Relaxed structures: F-43m GaSb(110) on Pna21 BiInO3(010)

2 cells of GaSb(110) on 1 of BiInO3(010), with [001] along [100]; the film is strained by −2.3% and −3.7% in the plane and +1.8% along its normal. The learned potential PET-MAD placed the film on the substrate, for up to three pairs of terminations. DFT then relaxed up to 6 Å on each side of the interface, with the rest of the substrate held and the rest of the film rigid, and the same atoms of each slab alone.

The interface (14 Bi, 22 Ga, 14 In, 42 O and 22 Sb atoms), relaxed in r2SCAN+rVV10:
114
Lattice="5.9716 0 0 0 8.3225 0 0 0 56" pbc="T T F"
O 4.521 7.03 6.723
O 4.237 1.939 6.866
O 5.772 4.326 7.242
Bi 3.586 3.946 7.426
Bi 3.062 8.303 7.392
In 0.108 2.243 7.838
In 0.149 6.371 7.785
O 0.465 0.245 8.421
O 2.163 6.227 8.381
O 1.917 2.888 8.645
O 4.623 3.124 9.313
O 3.402 0.262 9.57
O 5.121 6.324 9.694
In 3.037 6.462 10.323
In 2.985 2.256 10.383
Bi 0.399 4.254 10.443
Bi 5.676 0.025 10.464
O 2.676 4.474 11.081
O 0.992 2.202 11.288
O 1.297 7.114 11.484
O 4.215 7.118 12.103
O 3.966 2.22 12.3
O 5.694 4.45 12.554
Bi 2.635 0.013 13.204
In 5.971 2.306 13.199
Bi 3.336 4.175 13.19
In 0.001 6.467 13.195
O 0.278 0.289 13.84
O 2.005 6.381 14.095
O 1.757 2.957 14.291
O 4.743 2.957 14.912
O 4.991 6.381 15.109
O 3.264 0.289 15.363
Bi 5.621 0.013 15.999
In 2.985 2.306 16.004
Bi 0.35 4.175 16.014
In 2.987 6.467 16.008
O 2.708 4.45 16.649
O 0.981 2.22 16.904
O 1.229 7.118 17.1
O 4.215 7.118 17.721
O 3.966 2.22 17.918
O 5.694 4.45 18.172
Bi 2.635 0.013 18.823
In 5.971 2.306 18.817
Bi 3.336 4.175 18.808
In 0.001 6.467 18.813
O 0.278 0.289 19.459
O 2.005 6.381 19.713
O 1.757 2.957 19.909
O 4.708 2.936 20.55
O 5.002 6.384 20.736
O 3.316 0.303 20.922
Bi 5.554 0.105 21.571
Bi 0.287 4.183 21.583
In 2.987 6.446 21.616
In 2.935 2.32 21.678
O 2.61 4.477 22.394
O 0.918 2.221 22.488
O 1.407 7.365 22.797
O 4.23 7.102 23.286
O 3.895 1.803 23.482
O 5.473 4.404 23.607
In 5.805 2.269 24.32
In 5.962 6.386 24.279
Bi 2.71 8.146 24.529
Bi 2.989 4.295 24.651
O 0.425 0.255 25.09
O 1.904 6.109 25.101
O 1.244 3.26 25.579
Ga 5.948 0.058 26.962
Sb 4.358 2.088 27.046
Sb 4.814 5.999 26.972
Ga 0.351 3.819 27.15
Sb 1.703 8.244 29.045
Ga 3.265 6.158 29.113
Sb 1.764 4.056 29.308
Ga 3.253 1.97 29.393
Ga 0.366 8.173 31.339
Ga 0.249 4.114 31.433
Sb 4.675 6.186 31.361
Sb 4.803 1.944 31.461
Ga 3.289 1.984 33.595
Sb 1.744 4.063 33.595
Ga 3.289 6.145 33.595
Sb 1.744 8.225 33.595
Sb 4.729 1.983 35.795
Ga 0.303 4.064 35.795
Sb 4.729 6.144 35.795
Ga 0.303 8.226 35.795
Ga 3.289 1.984 37.995
Sb 1.744 4.063 37.995
Ga 3.289 6.145 37.995
Sb 1.744 8.225 37.995
Sb 4.729 1.983 40.195
Ga 0.303 4.064 40.195
Sb 4.729 6.144 40.195
Ga 0.303 8.226 40.195
Ga 3.289 1.984 42.395
Sb 1.744 4.063 42.395
Ga 3.289 6.145 42.395
Sb 1.744 8.225 42.395
Sb 4.707 1.988 44.619
Ga 0.29 4.069 44.571
Sb 4.707 6.15 44.619
Ga 0.29 8.23 44.571
Sb 1.756 4.076 46.746
Sb 1.756 8.237 46.746
Ga 3.325 1.996 46.904
Ga 3.325 6.157 46.904
Ga 5.804 4.067 48.488
Ga 5.804 8.228 48.488
Sb 4.497 1.986 49.297
Sb 4.497 6.147 49.297

The strained slab of F-43m GaSb(110) alone (22 Ga and 22 Sb atoms), relaxed in r2SCAN+rVV10:
44
Lattice="5.9716 0 0 0 8.3225 0 0 0 35.84" pbc="T T F"
Sb 4.468 1.976 6.603
Sb 4.468 6.138 6.603
Ga 5.779 4.057 7.415
Ga 5.779 8.218 7.416
Ga 3.304 1.978 9.007
Ga 3.304 6.139 9.007
Sb 1.732 4.059 9.165
Sb 1.732 8.22 9.165
Sb 4.681 1.979 11.285
Sb 4.681 6.14 11.285
Ga 0.264 4.059 11.35
Ga 0.264 8.22 11.35
Ga 3.267 1.98 13.521
Sb 1.722 4.06 13.521
Ga 3.267 6.141 13.521
Sb 1.722 8.221 13.521
Sb 4.708 1.979 15.72
Ga 0.282 4.061 15.721
Sb 4.708 6.14 15.72
Ga 0.282 8.222 15.721
Ga 3.267 1.98 17.921
Sb 1.722 4.06 17.92
Ga 3.267 6.141 17.921
Sb 1.722 8.221 17.92
Sb 4.708 1.979 20.12
Ga 0.282 4.061 20.121
Sb 4.708 6.14 20.12
Ga 0.282 8.222 20.121
Ga 3.267 1.98 22.321
Sb 1.722 4.06 22.32
Ga 3.267 6.141 22.321
Sb 1.722 8.221 22.32
Sb 4.686 1.985 24.544
Ga 0.269 4.065 24.496
Sb 4.686 6.146 24.544
Ga 0.269 8.227 24.496
Sb 1.735 4.072 26.671
Sb 1.735 8.233 26.671
Ga 3.304 1.992 26.829
Ga 3.304 6.154 26.829
Ga 5.782 4.063 28.413
Ga 5.782 8.225 28.413
Sb 4.476 1.983 29.222
Sb 4.476 6.144 29.222
